Relaxed structures: P31c Si3N4(10-10) on Pnma YScO3(001)

1 cell of Si3N4(10-10) on 1 of YScO3(001), with [0001] along [100]; the film is strained by +1.9% and +1.8% in the plane and −1.1% along its normal. The learned potential PET-MAD placed the film on the substrate, for up to three pairs of terminations. DFT then relaxed up to 6 Å on each side of the interface, with the rest of the substrate held and the rest of the film rigid, and the same atoms of each slab alone.

The strained slab of P31c Si3N4(10-10) alone (48 N and 36 Si atoms), relaxed in r2SCAN+rVV10:
84
Lattice="5.7148 0 0 0 7.8883 0 0 0 33.6" pbc="T T F"
N 2.264 1.725 6.744
N 0.648 4.176 6.882
N 1.099 6.973 7.085
Si 2.119 0.255 7.449
Si 1.256 2.796 7.415
Si 0.909 5.516 7.812
Si 3.855 4.595 8.918
N 2.942 0.268 8.994
N 2.408 5.401 8.986
N 5.266 5.507 8.991
N 1.175 2.5 9.169
N 4.026 2.999 9.434
Si 2.703 1.839 9.681
Si 2.664 6.796 10.036
Si 5.611 2.861 10.26
Si 5.552 5.872 10.653
N 1.137 7.004 10.897
N 3.981 6.483 11.184
N 0.119 4.257 11.277
N 2.507 1.488 11.376
N 5.368 1.578 11.415
Si 1.048 0.613 11.789
Si 3.905 1.626 12.378
Si 3.884 6.528 12.925
Si 5.526 4.015 12.963
N 3.978 3.19 13.18
N 1.02 0.286 13.485
N 3.881 0.284 13.483
N 2.473 5.686 13.496
N 5.332 5.69 13.466
N 1.121 3.191 13.787
Si 2.67 4.015 14.005
Si 1.03 6.529 14.04
Si 1.03 1.628 14.591
Si 3.881 0.614 15.181
N 5.332 1.509 15.582
N 2.485 1.575 15.564
N 2.986 4.247 15.693
N 1.139 6.469 15.777
N 3.983 7.003 16.081
Si 2.687 5.842 16.331
Si 2.69 2.871 16.716
Si 5.546 6.815 16.884
Si 5.546 1.897 17.267
N 1.127 3.061 17.518
N 3.998 2.524 17.822
N 0.127 0.303 17.909
N 2.472 5.454 18.017
N 5.339 5.517 18.035
Si 1.021 4.558 18.419
Si 3.885 5.57 19.009
Si 5.526 0.071 19.597
Si 3.884 2.584 19.559
N 3.978 7.134 19.813
N 2.473 1.742 20.129
N 5.332 1.746 20.1
N 1.02 4.23 20.118
N 3.881 4.229 20.117
N 1.121 7.135 20.42
Si 2.67 0.071 20.639
Si 1.03 2.584 20.673
Si 1.03 5.572 21.224
Si 3.894 4.559 21.802
N 5.351 5.435 22.227
N 2.499 5.519 22.186
N 2.982 0.314 22.326
N 1.125 2.532 22.419
N 3.99 3.065 22.697
Si 2.699 1.931 22.945
Si 2.75 6.799 23.333
Si 5.513 2.858 23.553
Si 5.551 5.785 23.915
N 1.16 6.95 24.156
N 4.022 6.441 24.427
Si 0.996 0.66 24.648
N 5.26 1.458 24.603
N 2.412 1.564 24.608
N 0.086 4.214 24.597
Si 3.768 1.57 25.795
Si 4.986 4.198 26.153
Si 4.115 6.737 26.177
N 3.948 3.036 26.506
N 3.512 0.228 26.719
N 5.142 5.677 26.844

The interface (48 N, 42 O, 14 Sc, 36 Si and 14 Y atoms), relaxed in r2SCAN+rVV10:
154
Lattice="5.7148 0 0 0 7.8883 0 0 0 51.2" pbc="T T F"
O 2.092 0.181 6.685
O 2.09 3.762 6.682
O 0.326 5.915 6.951
Y 3.076 1.974 7.422
Sc 0.224 3.983 7.466
Y 2.609 5.918 7.454
Sc 0.224 7.848 7.471
O 5.346 1.972 7.718
O 4.062 4.486 8.538
O 4.067 7.343 8.541
O 1.082 4.363 9.229
O 1.086 7.458 9.229
O 2.532 1.971 9.497
Y 5.357 5.912 10.007
Sc 2.9 3.961 10.173
Sc 2.902 7.87 10.174
Y 0.382 1.973 10.284
O 3.196 5.916 10.875
O 4.611 0.572 11.213
O 4.612 3.376 11.213
O 1.756 0.532 11.846
O 1.756 3.413 11.846
O 0.326 5.916 12.169
Y 3.221 1.972 12.769
Sc 0 0 12.871
Sc 0 3.944 12.871
Y 2.494 5.916 12.973
O 5.389 1.972 13.573
O 3.959 4.476 13.896
O 3.959 7.357 13.896
O 1.102 4.476 14.554
O 1.102 7.357 14.554
O 2.531 1.972 14.877
Y 5.351 5.916 15.477
Sc 2.857 0 15.579
Sc 2.857 3.944 15.579
Y 0.364 1.972 15.682
O 3.183 5.916 16.282
O 4.613 0.532 16.605
O 4.613 3.413 16.605
O 1.756 0.532 17.263
O 1.756 3.413 17.263
O 0.326 5.916 17.586
Y 3.221 1.972 18.185
Sc 0 0 18.288
Sc 0 3.944 18.288
Y 2.494 5.916 18.39
O 5.389 1.972 18.99
O 3.959 4.476 19.313
O 3.959 7.357 19.313
O 1.148 7.269 19.922
O 1.063 4.43 20.004
O 2.522 1.993 20.296
Sc 2.867 3.921 20.947
Y 5.334 5.917 20.923
Sc 2.827 0.029 20.971
Y 0.333 2.12 21.155
O 3.141 5.926 21.627
O 4.733 0.378 21.804
O 4.592 3.571 22.036
O 1.681 0.69 22.601
O 1.718 3.564 22.738
O 0.31 5.922 23.25
Sc 5.69 0.07 23.5
Y 2.51 5.586 23.627
Y 3.136 2.125 23.756
Sc 5.543 3.94 23.995
O 5.35 1.948 24.07
O 3.58 7.586 24.204
O 3.67 4.106 24.602
Si 3.762 7.584 25.787
N 0.603 4.54 26.121
N 5.469 7.327 26.113
N 3.87 1.324 26.448
N 2.49 6.734 26.492
Si 0.85 6.096 26.622
N 1.098 1.949 26.803
Si 5.487 0.939 27.032
Si 0.889 3.573 27.505
Si 2.64 1.786 27.558
N 2.558 3.399 28.203
Si 2.608 6.771 28.241
N 1.05 6.038 28.405
N 2.625 0.517 28.741
N 5.418 0.511 28.71
N 4 5.903 28.713
N 5.334 3.316 28.77
Si 3.823 4.199 29.1
Si 5.436 6.755 29.228
Si 5.452 1.859 29.763
Si 2.615 0.864 30.398
N 1.159 1.759 30.763
N 4.024 1.794 30.774
N 3.553 4.451 30.827
N 5.377 6.667 30.955
N 2.515 7.222 31.258
Si 3.812 6.06 31.508
Si 3.809 3.089 31.893
Si 0.953 7.033 32.061
Si 0.952 2.115 32.444
N 5.372 3.279 32.694
N 2.501 2.742 32.999
N 0.657 0.521 33.086
N 1.16 5.735 33.212
N 4.027 5.672 33.194
Si 5.478 4.776 33.596
Si 2.614 5.789 34.186
Si 2.615 2.803 34.735
Si 0.973 0.289 34.774
N 2.521 7.353 34.99
N 1.167 1.964 35.276
N 4.026 1.96 35.306
N 2.618 4.447 35.294
N 5.479 4.448 35.294
N 5.378 7.354 35.597
Si 3.829 0.289 35.815
Si 5.469 2.803 35.85
Si 5.469 5.79 36.401
Si 2.619 4.776 36.991
N 1.167 5.671 37.392
N 4.014 5.738 37.374
N 3.513 0.521 37.503
N 5.36 2.743 37.587
N 2.515 3.277 37.891
Si 3.812 2.116 38.141
Si 3.809 7.033 38.526
Si 0.953 3.089 38.695
Si 0.952 6.059 39.077
N 5.372 7.223 39.328
N 2.501 6.686 39.632
N 0.657 4.465 39.719
N 1.168 1.785 39.789
N 4.021 1.751 39.817
Si 5.478 0.865 40.185
Si 2.59 1.857 40.798
Si 2.575 6.766 41.35
Si 0.948 4.21 41.456
N 2.459 3.318 41.746
N 2.564 0.518 41.863
N 5.499 0.54 41.854
N 1.126 5.924 41.869
N 3.91 6.085 42.172
Si 5.438 6.791 42.315
N 5.405 3.417 42.367
Si 5.493 1.828 43.029
Si 3.691 3.562 43.052
Si 2.676 0.944 43.527
N 3.959 1.947 43.767
Si 3.669 6.026 43.981
N 1.047 1.342 44.127
N 5.311 6.748 44.146
N 3.271 4.512 44.336
N 2.585 7.302 44.447
Si 0.935 7.594 44.565

The strained slab of P31c Si3N4(10-10) alone (48 N and 36 Si atoms), relaxed in r2SCAN+rVV10:
84
Lattice="5.7148 0 0 0 7.8883 0 0 0 32" pbc="T T F"
Si 3.814 7.551 6.695
N 5.463 7.264 6.83
N 0.443 4.481 6.942
N 2.481 6.71 7.134
N 3.923 1.297 7.152
Si 0.843 5.996 7.307
N 1.12 1.915 7.516
Si 5.547 0.903 7.75
Si 2.659 1.793 8.247
Si 0.858 3.53 8.228
N 2.571 3.386 8.907
Si 2.613 6.768 8.958
N 1.075 6.068 9.108
N 2.661 0.516 9.434
N 5.429 0.491 9.422
N 4.008 5.897 9.41
N 5.331 3.283 9.516
Si 3.828 4.185 9.81
Si 5.45 6.739 9.939
Si 5.456 1.833 10.487
Si 2.627 0.844 11.104
N 1.17 1.73 11.474
N 4.033 1.762 11.498
N 3.554 4.433 11.537
N 5.386 6.646 11.664
N 2.525 7.202 11.966
Si 3.821 6.04 12.216
Si 3.818 3.069 12.601
Si 0.962 7.013 12.77
Si 0.962 2.095 13.152
N 5.381 3.259 13.403
N 2.51 2.722 13.707
N 0.666 0.501 13.794
N 1.169 5.715 13.92
N 4.036 5.652 13.902
Si 5.487 4.756 14.304
Si 2.623 5.769 14.894
Si 2.624 2.783 15.444
Si 0.982 0.269 15.482
N 2.53 7.333 15.698
N 1.177 1.944 15.985
N 4.035 1.94 16.014
N 2.627 4.427 16.002
N 5.488 4.428 16.003
N 5.387 7.333 16.305
Si 3.838 0.27 16.524
Si 5.479 2.783 16.558
Si 5.478 5.77 17.109
Si 2.628 4.756 17.699
N 1.176 5.651 18.1
N 4.023 5.718 18.082
N 3.522 0.501 18.211
N 5.369 2.723 18.296
N 2.525 3.257 18.599
Si 3.821 2.096 18.85
Si 3.818 7.013 19.234
Si 0.962 3.069 19.403
Si 0.962 6.039 19.785
N 5.381 7.203 20.036
N 2.51 6.666 20.34
N 0.666 4.445 20.427
N 4.03 1.731 20.525
N 1.177 1.765 20.498
Si 5.487 0.845 20.893
Si 2.599 1.837 21.506
Si 2.584 6.746 22.058
Si 0.957 4.19 22.164
N 2.468 3.298 22.454
N 2.573 0.498 22.571
N 5.508 0.52 22.563
N 1.135 5.904 22.577
N 3.919 6.065 22.881
Si 5.447 6.771 23.023
N 5.415 3.397 23.075
Si 5.502 1.808 23.737
Si 3.7 3.542 23.76
Si 2.685 0.924 24.235
N 3.968 1.927 24.475
Si 3.678 6.006 24.689
N 1.056 1.322 24.835
N 5.321 6.728 24.854
N 3.28 4.492 25.044
N 2.595 7.282 25.155
Si 0.944 7.574 25.273
